Relaxed structures from a DFT study of perovskite SrZrO3; (001) film at -1% biaxial strain

They can include metastable forms, forms that only their symmetry keeps from distorting, and reference structures, such as a clean host or a free molecule. Many lattices were held, and may come from another functional. Learned potentials proposed many of the starting structures, and made any amorphous part.

A crystal, started in the perovskite structure (SrZrO3), loosely relaxed in PBEsol while clamped as a (001) film:
{"group": "Pnma", "cell": {"a": 5.725, "b": 8.227, "c": 5.725}, "sites": [["O", "4c", 0.0188, 0.25, 0.4261], ["O", "8d", 0.2083, 0.0394, 0.7916], ["Sr", "4c", 0.0317, 0.75, 0.006], ["Zr", "4b", 0, 0, 0.5]]}

A crystal, started in the perovskite structure (SrZrO3), relaxed in PBEsol while clamped as a (001) film:
{"group": "P2_1/m", "cell": {"a": 5.752, "b": 8.097, "c": 5.802, "beta": 91.02}, "sites": [["O", "2e", 0.0803, 0.25, 0.5261], ["O", "2e", 0.4194, 0.25, 0.0156], ["O", "4f", 0.2144, 0.5456, 0.7854], ["O", "4f", 0.2854, 0.5392, 0.2854], ["Sr", "2e", 0.0085, 0.75, 0.0326], ["Sr", "2e", 0.4931, 0.75, 0.5335], ["Zr", "2b", 0.5, 0, 0], ["Zr", "2c", 0, 0, 0.5]]}

A crystal, started in the perovskite structure (SrZrO3), relaxed in r2SCAN+rVV10 while clamped as a (001) film:
{"group": "P2_1/m", "cell": {"a": 5.774, "b": 8.118, "c": 5.811, "beta": 91.02}, "sites": [["O", "2e", 0.0782, 0.25, 0.5247], ["O", "2e", 0.4215, 0.25, 0.0134], ["O", "4f", 0.2149, 0.5444, 0.7849], ["O", "4f", 0.2849, 0.5378, 0.2849], ["Sr", "2e", 0.0075, 0.75, 0.0305], ["Sr", "2e", 0.4938, 0.75, 0.5313], ["Zr", "2b", 0.5, 0, 0], ["Zr", "2c", 0, 0, 0.5]]}

A crystal, started in the perovskite structure (SrZrO3), relaxed in LDA while clamped as a (001) film:
{"group": "P2_1/m", "cell": {"a": 5.702, "b": 8.029, "c": 5.757, "beta": 91.04}, "sites": [["O", "2e", 0.0829, 0.25, 0.5275], ["O", "2e", 0.4169, 0.25, 0.0171], ["O", "4f", 0.2129, 0.5471, 0.7868], ["O", "4f", 0.2869, 0.5406, 0.2868], ["Sr", "2e", 0.0092, 0.75, 0.0349], ["Sr", "2e", 0.4926, 0.75, 0.5359], ["Zr", "2b", 0.5, 0, 0], ["Zr", "2c", 0, 0, 0.5]]}
